Relaxed point defects in Zn2P3S9 (C2/m)

Each is one defect in a periodic cell, named by the atoms that it adds and removes. Nearby atoms may have rearranged, and its site needn't be the most stable one. Unless it was free, the lattice is the bulk crystal's, which may come from another functional.

One Zn vacancy (P12S36Zn7, charge +2), loosely relaxed in r2SCAN+rVV10:
55
Lattice="0 -10.6079 0 -8.4569 -5.3039 -6.4645 9.7125 -5.3039 -6.537" pbc="T T T"
P 0.547 -10.46 -11.996
S -0.22 -12.336 -11.9
P 3.38 -15.534 -11.37
S 2.566 -13.807 -10.829
S 2.124 -10.106 -10.827
S 2.688 -17.077 -10.465
S -0.615 -14.386 -8.93
S -0.583 -17.62 -8.727
S -0.433 -10.729 -8.712
S 4.983 -14.471 -8.355
S -3.629 -9.365 -8.306
S 5.296 -7.294 -8.226
S -3.562 -16.029 -8.084
P -1.403 -15.965 -8.024
S 5.72 -11 -7.801
Zn 7.13 -14.398 -7.733
S 2.286 -12.414 -7.658
S -6.624 -16.68 -7.561
Zn -1.259 -12.618 -7.592
P 7.788 -10.82 -7.638
S 2.261 -8.989 -7.613
Zn -1.436 -8.878 -7.598
Zn 7.513 -7.346 -7.581
S -3.798 -12.581 -7.472
P 1.247 -10.706 -7.491
P 4.566 -16.22 -7.416
S 2.474 -16.254 -7.279
S -6.434 -10.422 -7.005
P -4.393 -10.532 -6.914
P -3.419 -4.967 -6.055
S -1.346 -5.109 -5.9
S -4.29 -13.694 -5.714
P 5.768 -10.839 -5.637
S 7.932 -10.829 -5.577
S 7.651 -14.278 -5.495
P 0.199 -10.692 -5.521
Zn 2.797 -12.615 -5.408
S -0.837 -8.965 -5.374
Zn 2.889 -8.906 -5.376
S -0.804 -12.43 -5.349
Zn -6.41 -6.549 -5.257
S 4.897 -5.48 -5.323
P 2.795 -5.504 -5.173
S 5.207 -9.056 -4.993
S -4.106 -10.149 -4.92
S 5.06 -12.478 -4.779
S -4.152 -6.16 -4.666
S 1.825 -10.719 -4.271
S 1.974 -3.892 -4.331
S 2.146 -7.08 -4.145
S -1.304 -10.788 -2.318
S -1.097 -7.341 -2.165
S -1.138 -3.995 -2.078
S 0.619 -8.195 -1.339
P 0.169 -10.298 -1.011

One Zn vacancy (P12S36Zn7, charge +3, atomic moments summing to 0.7 μB), loosely relaxed in r2SCAN+rVV10:
55
Lattice="0 -10.6079 0 -8.4569 -5.3039 -6.4645 9.7125 -5.3039 -6.537" pbc="T T T"
P 0.601 -10.463 -11.994
S -0.213 -12.34 -11.86
S 2.479 -13.767 -10.903
S 2.142 -10.09 -10.805
S 2.683 -17.044 -10.496
S -0.603 -14.359 -8.908
S -0.581 -17.593 -8.73
S -0.431 -10.726 -8.71
S 4.96 -14.462 -8.349
S -3.617 -9.351 -8.344
S 5.306 -7.292 -8.231
S -3.557 -15.994 -8.07
P -1.399 -15.939 -8.011
Zn 7.123 -14.411 -7.767
S 5.714 -11.005 -7.789
S 2.339 -12.367 -7.668
S -6.602 -16.682 -7.565
Zn -1.283 -12.599 -7.579
P 7.78 -10.848 -7.617
S 2.235 -8.96 -7.606
Zn -1.418 -8.855 -7.614
Zn 7.527 -7.393 -7.587
S -3.8 -12.554 -7.456
P 1.242 -10.693 -7.489
P 4.552 -16.225 -7.423
S 2.46 -16.263 -7.297
S -6.445 -10.397 -7.049
P -4.395 -10.495 -6.944
P -3.402 -4.944 -6.042
S -1.334 -5.103 -5.886
S -4.269 -13.668 -5.692
P 5.766 -10.897 -5.621
S 7.929 -10.937 -5.553
S 7.584 -14.395 -5.478
P 0.207 -10.699 -5.514
Zn 2.788 -12.624 -5.404
S -0.862 -8.986 -5.374
Zn 2.928 -8.919 -5.386
S -0.781 -12.443 -5.342
Zn -6.342 -6.508 -5.257
S 4.878 -5.503 -5.324
P 2.766 -5.515 -5.189
S 5.229 -9.105 -4.968
P -6.351 -10.208 -4.892
S -4.148 -10.05 -4.945
S 5.048 -12.534 -4.768
S -4.128 -6.135 -4.638
S 1.937 -3.906 -4.357
S 1.835 -10.716 -4.271
S 2.135 -7.1 -4.163
S -1.297 -10.811 -2.305
S -1.111 -7.355 -2.149
S -1.113 -4.018 -2.032
S 0.611 -8.194 -1.304
P 0.189 -10.304 -1.023

One Zn vacancy (P12S36Zn7, charge +1, atomic moments summing to 0.7 μB), loosely relaxed in r2SCAN+rVV10:
55
Lattice="0 -10.6079 0 -8.4569 -5.3039 -6.4645 9.7125 -5.3039 -6.537" pbc="T T T"
P 0.676 -10.533 -12.025
S -0.253 -12.332 -11.924
P 3.34 -15.684 -11.337
S 2.239 -10.317 -10.79
S 2.565 -13.96 -10.735
S 2.67 -17.244 -10.462
S -0.671 -14.409 -8.947
S -0.618 -17.649 -8.755
S -0.442 -10.741 -8.713
S 5.138 -14.363 -8.265
S -3.676 -9.44 -8.284
S -3.597 -16.116 -8.067
S 5.282 -7.181 -8.138
P -1.436 -16.001 -8.038
P 7.575 -10.702 -7.913
S 5.464 -10.731 -7.85
Zn 7.366 -14.172 -7.739
Zn 7.548 -7.233 -7.662
Zn -1.254 -12.64 -7.58
S 2.238 -12.405 -7.599
S 2.22 -8.961 -7.598
Zn -1.471 -8.901 -7.613
S -6.712 -6.643 -7.564
S -3.805 -12.66 -7.455
P 1.219 -10.688 -7.467
P 4.638 -16.079 -7.347
S 2.529 -16.114 -7.237
S -6.481 -10.55 -6.983
P -4.439 -10.62 -6.895
P -3.421 -5.062 -6.038
S -1.339 -5.153 -5.919
S 7.81 -10.679 -5.809
S -4.25 -13.774 -5.682
P 5.692 -10.676 -5.727
S 7.921 -14.228 -5.488
P 0.16 -10.666 -5.503
S -0.894 -8.947 -5.381
Zn 2.825 -12.526 -5.344
S -0.845 -12.404 -5.33
Zn 2.828 -8.821 -5.348
Zn -6.369 -6.772 -5.267
S 4.922 -5.352 -5.236
P 2.81 -5.392 -5.132
S 5.097 -12.382 -4.867
S -4.139 -10.254 -4.905
S 5.11 -8.96 -4.906
S -4.125 -6.279 -4.664
S 1.974 -3.794 -4.279
S 1.785 -10.658 -4.247
S 2.092 -6.971 -4.147
S -1.206 -10.693 -2.285
S -1.36 -7.026 -2.271
S -1.345 -3.808 -2.28
S 1.229 -8.646 -1.23
P 0.392 -10.444 -1.012

One P vacancy (P11S36Zn8, charge +1), loosely relaxed in r2SCAN+rVV10:
55
Lattice="0 -10.6079 0 -8.4569 -5.3039 -6.4645 9.7125 -5.3039 -6.537" pbc="T T T"
P 0.741 -10.661 -12.015
S -0.288 -19.545 -11.881
S -0.311 -12.361 -11.877
S 2.591 -17.528 -10.783
S 2.568 -14.343 -10.814
S 2.39 -10.672 -10.768
S -0.666 -17.488 -8.72
S -0.608 -14.309 -8.66
S -0.479 -10.614 -8.71
S 5.308 -14.255 -8.255
S -3.804 -8.927 -8.167
S -3.831 -12.349 -8.136
S 5.276 -7.078 -8.107
S 5.488 -10.553 -7.869
P 7.62 -10.626 -7.897
S -3.587 -15.876 -7.817
P -1.473 -15.902 -7.815
Zn 7.562 -14.099 -7.667
Zn -1.595 -12.464 -7.675
S 2.278 -9.083 -7.655
Zn -1.556 -8.748 -7.674
Zn 7.551 -7.174 -7.665
S 1.19 -10.797 -7.509
P 4.696 -15.926 -7.36
S 2.585 -15.943 -7.341
P -4.406 -10.629 -7.286
S -6.505 -10.631 -7.248
S 7.778 -10.651 -5.767
P 5.685 -10.619 -5.758
P -3.409 -5.324 -5.68
S -1.299 -5.322 -5.7
P 0.088 -10.654 -5.515
S -0.827 -8.897 -5.45
S -0.944 -12.34 -5.409
Zn 2.839 -8.759 -5.409
Zn -6.246 -7.193 -5.369
Zn -6.268 -14.104 -5.318
S -4.184 -10.614 -5.172
P 2.767 -5.328 -5.232
S 4.865 -5.248 -5.213
P -6.312 -10.633 -5.125
S 5.147 -12.437 -5.036
S -3.986 -7.065 -4.89
S -4.007 -14.242 -4.801
S 5.06 -8.991 -4.788
Zn 2.95 -12.497 -4.719
S 1.785 -3.775 -4.389
S 1.747 -10.584 -4.287
S 1.962 -6.91 -4.333
S -1.098 -10.639 -2.228
S -1.301 -6.924 -2.229
S -1.25 -3.729 -2.196
S 1.579 -8.924 -1.102
S 1.59 -1.743 -1.148
P 0.547 -10.642 -0.977

One P vacancy (P11S36Zn8, charge +3), loosely relaxed in r2SCAN+rVV10:
55
Lattice="0 -10.6079 0 -8.4569 -5.3039 -6.4645 9.7125 -5.3039 -6.537" pbc="T T T"
P 0.751 -10.701 -12.034
S -0.169 -19.463 -11.941
Zn 2.291 -18.941 -11.894
S 2.349 -10.556 -10.76
S 2.715 -14.129 -10.71
S 2.581 -17.248 -10.473
S -0.906 -17.588 -9.143
S -0.502 -10.78 -8.785
S -3.964 -9.158 -8.276
S 5.323 -14.202 -8.181
Zn -1.705 -8.908 -8.123
S 5.255 -7.002 -8.068
P 7.435 -10.547 -8.022
S -3.816 -12.584 -7.876
S 5.331 -10.546 -7.88
S -0.352 -14.599 -7.652
Zn 7.56 -14.043 -7.72
S 2.072 -8.738 -7.701
Zn 7.525 -7.128 -7.745
P -1.281 -16.366 -7.616
S -3.418 -16.237 -7.581
S 2.196 -12.217 -7.574
P 1.147 -10.519 -7.562
S -6.758 -6.973 -7.605
S -6.823 -14.198 -7.496
Zn -1.546 -12.556 -7.502
P 4.723 -15.868 -7.25
S 2.627 -15.834 -7.194
P -4.435 -10.791 -7.213
S -6.556 -10.722 -7.113
S 7.76 -10.628 -5.933
P 5.636 -10.572 -5.77
S -0.547 -6.578 -5.789
S -1.227 -8.559 -5.677
S -3.706 -4.839 -5.706
P 0.163 -10.345 -5.597
Zn 2.913 -8.565 -5.495
S 8.109 -7.042 -5.475
Zn -6.224 -7.04 -5.361
Zn 2.741 -12.327 -5.305
S -1.144 -11.796 -5.288
S -4.184 -10.546 -5.102
P 2.835 -5.15 -5.083
S 4.953 -5.137 -5.126
P -6.29 -10.485 -5.026
S 5.02 -12.287 -4.94
S 5.126 -8.878 -4.854
S -4.067 -6.342 -4.473
S 1.718 -10.314 -4.299
S 1.867 -3.607 -4.269
S 2.206 -6.802 -4.128
S -1.511 -6.87 -2.421
S -1.48 -3.685 -2.426
S -1.056 -10.585 -2.242
P 0.568 -10.615 -0.983

One P vacancy (P11S36Zn8, charge -1), loosely relaxed in r2SCAN+rVV10:
55
Lattice="0 -10.6079 0 -8.4569 -5.3039 -6.4645 9.7125 -5.3039 -6.537" pbc="T T T"
P 0.692 -10.575 -12.028
S -0.34 -19.467 -11.917
S -0.344 -12.29 -11.839
S 2.967 -17.675 -10.856
S 2.516 -14.462 -10.789
S 2.351 -10.567 -10.806
S -0.876 -17.389 -8.881
S -0.737 -14.262 -8.863
S -0.463 -10.526 -8.726
S 5.198 -14.228 -8.166
S -3.712 -8.897 -8.239
S 5.19 -7.033 -8.047
S -3.756 -12.341 -7.923
P 7.474 -10.638 -7.9
S 5.359 -10.659 -7.829
P -1.322 -15.808 -7.669
Zn 7.464 -14.088 -7.687
Zn -1.431 -12.457 -7.681
S -3.548 -15.728 -7.605
S 2.188 -12.267 -7.593
S 2.177 -8.825 -7.563
Zn -1.445 -8.601 -7.649
Zn 7.458 -7.182 -7.6
P 1.154 -10.548 -7.458
P 4.594 -15.908 -7.253
P -4.306 -10.532 -7.288
S 2.473 -15.877 -7.163
S -6.422 -10.576 -7.242
S 7.694 -10.639 -5.786
S -0.652 -5.237 -5.847
P 5.585 -10.627 -5.702
Zn -6.13 -14.247 -5.579
S -3.949 -4.78 -5.617
P 0.07 -10.575 -5.514
S -0.889 -12.326 -5.406
S -0.948 -8.844 -5.384
Zn 2.72 -12.451 -5.332
Zn 2.774 -8.731 -5.313
Zn -6.311 -7.205 -5.257
S -4.106 -10.318 -5.173
P -6.196 -10.635 -5.143
S 4.833 -5.246 -5.145
P 2.712 -5.274 -5.05
S 4.985 -12.335 -4.872
S 5.03 -8.917 -4.841
S -4.162 -6.606 -4.701
S 1.701 -10.579 -4.246
S 2.007 -6.888 -4.123
S 1.959 -3.68 -4.126
S -1.481 -3.72 -2.254
S -1.212 -10.671 -2.228
S -1.406 -6.912 -2.244
S 1.434 -8.902 -1.234
S 1.505 -1.737 -1.073
P 0.453 -10.642 -1.006

One P vacancy (P11S36Zn8, charge -3), loosely relaxed in r2SCAN+rVV10:
55
Lattice="0 -10.6079 0 -8.4569 -5.3039 -6.4645 9.7125 -5.3039 -6.537" pbc="T T T"
P 0.643 -10.578 -12.019
S -0.276 -19.401 -11.941
S 2.899 -17.752 -10.878
S 2.419 -14.587 -10.819
S 2.216 -10.702 -10.716
S -0.58 -17.446 -9.062
S -0.523 -14.21 -9.044
S -0.475 -10.539 -8.715
S 5.226 -14.171 -8.248
S -3.706 -8.914 -8.202
S 5.185 -6.966 -8.171
P -1.247 -15.82 -7.972
P 7.399 -10.508 -7.989
S -3.715 -12.39 -7.908
S 5.295 -10.445 -7.94
Zn -1.387 -12.562 -7.752
Zn -1.409 -8.512 -7.758
S -3.174 -15.79 -7.693
Zn 7.448 -13.99 -7.695
Zn 7.417 -7.063 -7.716
S -6.727 -14.387 -7.477
S 2.173 -12.264 -7.537
S 2.164 -8.823 -7.549
P 4.459 -15.846 -7.4
P 1.142 -10.547 -7.45
S -6.388 -10.65 -7.256
P -4.271 -10.577 -7.272
S 2.035 -15.852 -7.108
S -0.282 -5.242 -6.149
S 7.653 -10.562 -5.869
P 5.553 -10.567 -5.752
P 0.04 -10.551 -5.527
S -0.921 -12.301 -5.43
S -0.992 -8.827 -5.443
S 7.932 -6.902 -5.446
Zn 2.721 -12.426 -5.265
Zn 2.762 -8.675 -5.296
S 4.706 -5.223 -5.282
Zn -5.917 -14.471 -5.238
Zn -6.382 -7.29 -5.174
P -6.226 -10.729 -5.143
S -4.133 -10.365 -5.137
P 2.606 -5.243 -5.093
S 4.995 -12.295 -4.904
S 5.004 -8.876 -4.826
S -4.214 -6.882 -4.792
S -4.072 -4.853 -4.327
S 1.664 -10.533 -4.24
S 1.998 -6.859 -4.065
S 1.96 -3.65 -4.056
S -1.468 -6.805 -2.303
S -1.412 -3.621 -2.265
S -1.111 -10.534 -2.215
S 1.353 -1.877 -1.005
P 0.512 -10.676 -0.927

One P vacancy (P11S36Zn8, charge +2, atomic moments summing to 0.7 μB), loosely relaxed in r2SCAN+rVV10:
55
Lattice="0 -10.6079 0 -8.4569 -5.3039 -6.4645 9.7125 -5.3039 -6.537" pbc="T T T"
P 0.738 -10.71 -12.023
S -0.188 -19.482 -11.917
Zn 2.272 -18.958 -11.913
S 2.673 -14.135 -10.773
S 2.346 -10.566 -10.766
S 2.586 -17.267 -10.496
S -0.878 -17.571 -9.131
S -0.513 -10.767 -8.781
S -3.954 -9.164 -8.287
S 5.323 -14.164 -8.177
Zn -1.696 -8.871 -8.12
S 5.248 -6.986 -8.1
P 7.524 -10.594 -7.963
S -3.802 -12.588 -7.895
S 5.406 -10.613 -7.881
Zn 7.563 -14.042 -7.711
S 2.088 -8.743 -7.702
Zn 7.51 -7.153 -7.716
P -1.31 -16.346 -7.618
S -3.425 -16.18 -7.63
S -0.336 -14.59 -7.617
S 2.165 -12.216 -7.565
P 1.139 -10.505 -7.564
S -6.873 -14.205 -7.516
Zn -1.54 -12.567 -7.501
P 4.73 -15.852 -7.278
S 2.629 -15.801 -7.215
P -4.424 -10.799 -7.22
S -6.537 -10.765 -7.135
S 7.747 -10.65 -5.851
P 5.635 -10.577 -5.764
S -0.589 -6.537 -5.777
S -1.204 -8.54 -5.678
S -3.704 -4.815 -5.725
P 0.146 -10.344 -5.6
Zn 2.909 -8.569 -5.486
Zn -6.184 -7.033 -5.384
S 8.084 -7.043 -5.446
Zn 2.726 -12.322 -5.301
S -1.185 -11.777 -5.29
S 4.938 -5.139 -5.155
S -4.187 -10.542 -5.115
P 2.823 -5.15 -5.1
P -6.304 -10.49 -5.045
S 4.978 -12.252 -4.891
S 5.13 -8.842 -4.917
S -4.063 -6.382 -4.562
S 1.696 -10.3 -4.297
S 1.865 -3.605 -4.268
S 2.193 -6.796 -4.146
S -1.331 -6.886 -2.285
S -1.412 -3.698 -2.334
S -1.093 -10.61 -2.225
S 1.658 -1.695 -1.155
P 0.547 -10.637 -0.983

One P vacancy (P11S36Zn8, charge -2, atomic moments summing to 0.6 μB), loosely relaxed in r2SCAN+rVV10:
55
Lattice="0 -10.6079 0 -8.4569 -5.3039 -6.4645 9.7125 -5.3039 -6.537" pbc="T T T"
P 0.632 -10.58 -12.034
S 2.828 -17.664 -10.893
S 2.476 -14.465 -10.847
S 2.245 -10.612 -10.773
S -0.663 -17.448 -8.984
S -0.573 -14.265 -8.961
S -0.459 -10.556 -8.72
S 5.162 -14.206 -8.197
S -3.698 -8.919 -8.186
S 5.152 -6.996 -8.123
S -3.718 -12.398 -7.91
P 7.464 -10.603 -7.879
S -3.306 -15.837 -7.784
P -1.281 -15.843 -7.828
S 5.35 -10.635 -7.82
Zn 7.425 -14.064 -7.708
Zn -1.382 -12.554 -7.736
Zn -1.407 -8.56 -7.711
Zn 7.41 -7.136 -7.652
S 2.208 -12.262 -7.559
S 2.173 -8.831 -7.552
P 1.153 -10.557 -7.451
P 4.528 -15.887 -7.292
S -6.384 -10.616 -7.268
P -4.265 -10.586 -7.268
S 2.348 -15.872 -7.167
S -0.475 -5.268 -6.006
S 7.708 -10.605 -5.768
P 5.595 -10.592 -5.693
S 8.07 -14.158 -5.47
P 0.055 -10.575 -5.52
Zn -6.086 -14.316 -5.434
S -0.889 -12.335 -5.424
S -0.963 -8.845 -5.413
S 8.025 -6.975 -5.418
Zn 2.731 -12.427 -5.294
Zn 2.764 -8.712 -5.303
P -6.232 -10.661 -5.159
Zn -6.333 -7.193 -5.247
S 4.795 -5.245 -5.192
S -4.129 -10.396 -5.133
P 2.67 -5.265 -5.082
S -4.003 -4.638 -5.094
S 5.031 -8.879 -4.85
S 5.002 -12.294 -4.847
S -4.248 -6.605 -4.557
S 1.681 -10.558 -4.237
S 2.01 -6.875 -4.103
S 1.976 -3.667 -4.109
S -1.199 -10.623 -2.235
S -1.407 -6.876 -2.221
S -1.473 -3.694 -2.234
S 1.477 -8.917 -1.14
S 1.465 -1.745 -1.061
P 0.45 -10.628 -0.98

One S vacancy (P12S35Zn8, charge +2), loosely relaxed in r2SCAN+rVV10:
55
Lattice="0 -10.6079 0 -8.4569 -5.3039 -6.4645 9.7125 -5.3039 -6.537" pbc="T T T"
P 0.661 -10.597 -11.981
S -0.354 -12.317 -11.854
S -0.304 -19.462 -11.807
S 2.559 -14.443 -10.804
S 2.333 -10.62 -10.705
S -0.607 -17.504 -8.757
S -0.659 -14.345 -8.749
S -0.454 -10.672 -8.734
S -3.692 -8.914 -8.338
S -3.785 -12.406 -8.173
S 5.194 -7.003 -8.184
S 5.229 -14.189 -8.119
P -1.451 -15.94 -7.865
S -3.582 -15.959 -7.83
S 5.419 -10.608 -7.805
P 7.535 -10.598 -7.833
Zn -1.415 -8.771 -7.712
Zn 7.472 -14.022 -7.586
Zn -1.471 -12.509 -7.631
S 2.129 -8.892 -7.56
Zn 7.447 -7.164 -7.642
S 2.213 -12.336 -7.55
P -4.236 -10.617 -7.527
P 1.158 -10.639 -7.44
S -6.41 -10.454 -7.394
P 4.624 -15.91 -7.291
S 2.518 -15.903 -7.236
P 5.617 -10.6 -5.678
S 7.727 -10.589 -5.719
S -1.272 -5.35 -5.729
P -3.362 -5.329 -5.72
Zn -6.116 -14.482 -5.47
P 0.05 -10.665 -5.506
S -0.977 -12.384 -5.368
P -5.999 -10.157 -5.435
S -1.11 -8.991 -5.416
Zn 2.792 -12.444 -5.289
S -4.012 -10.448 -5.267
Zn 2.761 -8.768 -5.317
Zn -6.281 -7.023 -5.329
S 4.845 -5.331 -5.174
P 2.725 -5.31 -5.122
S -3.968 -14.203 -4.858
S 5.046 -12.315 -4.819
S 5.018 -8.887 -4.84
S -4.028 -7.003 -4.827
S 1.88 -6.896 -4.253
S 1.652 -10.599 -4.218
S 1.92 -3.719 -4.222
S -1.185 -10.588 -2.184
S -1.346 -6.887 -2.161
S -1.346 -3.706 -2.171
S 1.507 -8.864 -1.072
S 1.551 -1.677 -1.084
P 0.446 -10.595 -0.952

One S vacancy (P12S35Zn8, charge -2), loosely relaxed in r2SCAN+rVV10:
55
Lattice="0 -10.6079 0 -8.4569 -5.3039 -6.4645 9.7125 -5.3039 -6.537" pbc="T T T"
P 0.7 -10.608 -12.038
S -0.352 -19.507 -11.9
S 2.506 -17.513 -10.922
S 2.506 -14.327 -10.916
S 2.335 -10.618 -10.804
S -0.712 -17.485 -8.949
S -0.721 -14.329 -8.948
S -0.484 -10.605 -8.79
S 5.238 -14.205 -8.191
S -3.783 -12.322 -8.16
S 5.237 -7.001 -8.208
S -3.78 -8.881 -8.142
Zn -1.47 -12.558 -7.777
S 5.424 -10.59 -7.821
P 7.548 -10.597 -7.835
Zn -1.464 -8.647 -7.775
Zn 7.502 -14.07 -7.674
Zn 7.503 -7.136 -7.701
P -1.02 -15.907 -7.604
S 2.168 -12.331 -7.646
S 2.199 -8.911 -7.648
P 1.137 -10.612 -7.535
S -3.163 -15.917 -7.272
S 2.523 -15.912 -7.324
P 4.636 -15.911 -7.342
S -6.477 -10.606 -7.334
P -4.369 -10.606 -7.332
P 5.597 -10.598 -5.701
S 7.705 -10.595 -5.715
P 0.045 -10.603 -5.596
S -0.994 -12.313 -5.472
S -0.972 -8.882 -5.471
S 8.08 -6.997 -5.452
Zn 2.745 -12.443 -5.4
Zn 2.744 -8.771 -5.395
Zn -6.16 -14.111 -5.334
Zn -6.161 -7.125 -5.34
P -6.358 -10.616 -5.206
S -4.239 -10.617 -5.204
P 2.686 -5.305 -5.203
S 4.807 -5.309 -5.212
P -3.038 -5.314 -5.147
S 4.987 -12.311 -4.871
S 4.982 -8.893 -4.859
S -4.066 -7.041 -4.553
S -4.069 -14.201 -4.533
S 1.671 -10.608 -4.311
S 1.868 -6.894 -4.331
S 1.879 -3.713 -4.326
S -1.13 -10.598 -2.248
S -1.32 -6.884 -2.15
S -1.31 -3.716 -2.164
S 1.566 -8.91 -1.117
S 1.543 -1.713 -1.118
P 0.52 -10.609 -0.986

One S vacancy (P12S35Zn8, charge +1, atomic moments summing to 0.6 μB), loosely relaxed in r2SCAN+rVV10:
55
Lattice="0 -10.6079 0 -8.4569 -5.3039 -6.4645 9.7125 -5.3039 -6.537" pbc="T T T"
P 0.682 -10.597 -11.993
S -0.366 -12.299 -11.87
S -0.275 -19.454 -11.827
S 2.586 -14.433 -10.818
S 2.35 -10.641 -10.738
S -0.607 -17.491 -8.728
S -0.647 -14.324 -8.714
S -0.449 -10.635 -8.732
S -3.714 -8.881 -8.296
S -3.779 -12.326 -8.204
S 5.208 -6.986 -8.185
S 5.247 -14.17 -8.105
S -3.58 -15.94 -7.817
P -1.452 -15.92 -7.849
S 5.43 -10.604 -7.79
P 7.546 -10.587 -7.834
Zn -1.471 -8.754 -7.681
Zn 7.464 -7.14 -7.659
Zn 7.496 -14.022 -7.598
Zn -1.526 -12.47 -7.643
S 2.222 -12.327 -7.571
S 2.175 -8.893 -7.581
P 1.172 -10.623 -7.455
P -4.318 -10.572 -7.431
S -6.423 -10.473 -7.396
P 4.643 -15.893 -7.292
S 2.54 -15.88 -7.246
P 5.628 -10.595 -5.667
S 7.735 -10.571 -5.717
P -3.387 -5.328 -5.703
S -1.294 -5.333 -5.716
Zn -6.126 -14.479 -5.491
P 0.083 -10.643 -5.515
S -0.933 -12.366 -5.388
S -1.022 -8.953 -5.402
Zn 2.796 -12.459 -5.309
P -6.183 -10.572 -5.279
S -4.054 -10.472 -5.314
Zn 2.782 -8.764 -5.334
Zn -6.317 -7.184 -5.325
S 4.845 -5.328 -5.172
P 2.726 -5.31 -5.13
S -3.99 -14.191 -4.866
S 5.053 -12.306 -4.807
S 5.032 -8.884 -4.823
S -4.041 -7.006 -4.833
S 1.879 -6.901 -4.283
S 1.697 -10.603 -4.235
S 1.919 -3.72 -4.236
S -1.178 -10.58 -2.202
S -1.34 -6.874 -2.166
S -1.355 -3.694 -2.183
S 1.501 -8.862 -1.094
S 1.538 -1.689 -1.104
P 0.46 -10.602 -0.968

One S vacancy (P12S35Zn8, charge -1, atomic moments summing to 0.6 μB), loosely relaxed in r2SCAN+rVV10:
55
Lattice="0 -10.6079 0 -8.4569 -5.3039 -6.4645 9.7125 -5.3039 -6.537" pbc="T T T"
P 0.725 -10.608 -12.024
S -0.324 -19.505 -11.891
S -0.348 -12.305 -11.901
S 2.528 -17.512 -10.881
S 2.535 -14.321 -10.878
S 2.358 -10.618 -10.779
S -0.69 -17.53 -8.868
S -0.662 -14.286 -8.846
S -0.496 -10.606 -8.772
S 5.265 -14.2 -8.18
S -3.815 -12.322 -8.173
S -3.815 -8.886 -8.158
S 5.262 -7.005 -8.197
P -1.333 -15.908 -7.854
P 7.57 -10.6 -7.86
S 5.445 -10.595 -7.846
Zn 7.525 -14.067 -7.668
Zn -1.552 -12.483 -7.705
Zn -1.548 -8.728 -7.702
Zn 7.524 -7.134 -7.687
S 2.165 -12.329 -7.637
S 2.185 -8.905 -7.64
P 1.135 -10.611 -7.514
S -3.356 -15.898 -7.436
S 2.563 -15.911 -7.319
P 4.671 -15.91 -7.337
S -6.503 -10.61 -7.313
P -4.406 -10.607 -7.325
P 5.614 -10.603 -5.725
S 7.716 -10.6 -5.736
P 0.055 -10.604 -5.569
Zn 2.758 -12.448 -5.386
S -0.997 -12.31 -5.437
S -0.976 -8.884 -5.437
Zn 2.76 -8.772 -5.385
Zn -6.171 -14.11 -5.32
Zn -6.165 -7.119 -5.332
P -6.355 -10.614 -5.182
S -4.231 -10.616 -5.21
P -3.054 -5.307 -5.243
P 2.718 -5.306 -5.198
S 4.837 -5.31 -5.204
S 5.012 -12.317 -4.887
S 5.011 -8.898 -4.87
S -4.036 -14.199 -4.608
S -4.026 -7.037 -4.634
S 1.684 -10.609 -4.295
S 1.882 -6.894 -4.339
S 1.891 -3.718 -4.328
S -1.111 -10.598 -2.232
S -1.299 -6.887 -2.166
S -1.294 -3.71 -2.171
S 1.584 -8.909 -1.105
S 1.561 -1.717 -1.108
P 0.539 -10.61 -0.975

One interstitial Zn atom (P12S36Zn9, charge +1, atomic moments summing to 0.5 μB), relaxed in r2SCAN+rVV10:
57
Lattice="0 -10.6079 0 -8.4569 -5.3039 -6.4645 9.7125 -5.3039 -6.537" pbc="T T T"
P 0.74 -10.607 -12.027
S -0.372 -12.252 -11.892
S 2.509 -17.523 -10.891
S 2.556 -14.326 -10.78
S 2.353 -10.601 -10.752
S -0.668 -17.514 -8.71
S -0.673 -14.32 -8.698
S -0.495 -10.602 -8.728
S 5.173 -14.191 -8.167
S -3.801 -12.326 -8.188
S -3.812 -8.889 -8.161
S 5.271 -7.006 -8.224
S -3.605 -15.949 -7.79
P -1.477 -15.92 -7.842
Zn 7.396 -14.135 -7.792
S 5.483 -10.608 -7.797
P 7.585 -10.547 -7.811
Zn 7.518 -7.15 -7.702
Zn -1.554 -12.449 -7.626
S 2.193 -12.318 -7.632
S 2.195 -8.892 -7.623
Zn -1.56 -8.762 -7.617
S -6.88 -14.154 -7.512
P 1.158 -10.604 -7.485
S 2.546 -15.957 -7.29
P 4.639 -15.939 -7.326
S -6.625 -10.609 -7.285
P -4.394 -10.617 -7.344
P 5.658 -10.616 -5.663
S 7.888 -10.601 -5.722
P -3.376 -5.325 -5.681
S -1.283 -5.335 -5.715
S 8.145 -14.149 -5.498
P 0.105 -10.606 -5.523
Zn 2.823 -12.455 -5.393
S -0.936 -12.316 -5.384
S -0.926 -8.889 -5.378
Zn 2.816 -8.771 -5.379
Zn -6.259 -7.156 -5.304
Zn -6.135 -14.139 -5.216
P -6.322 -10.555 -5.196
S -4.219 -10.619 -5.212
P 2.738 -5.322 -5.163
S 4.865 -5.35 -5.217
S -3.915 -14.187 -4.837
S 5.071 -12.332 -4.829
S 5.068 -8.895 -4.838
S -4.009 -7.002 -4.787
S 1.756 -10.613 -4.279
S 1.927 -6.911 -4.29
S 1.938 -3.714 -4.315
S -1.093 -10.602 -2.256
S -1.292 -3.711 -2.225
S -1.248 -6.91 -2.116
S 1.633 -1.647 -1.117
P 0.522 -10.608 -0.982
Zn 0.005 -7.234 -0.007
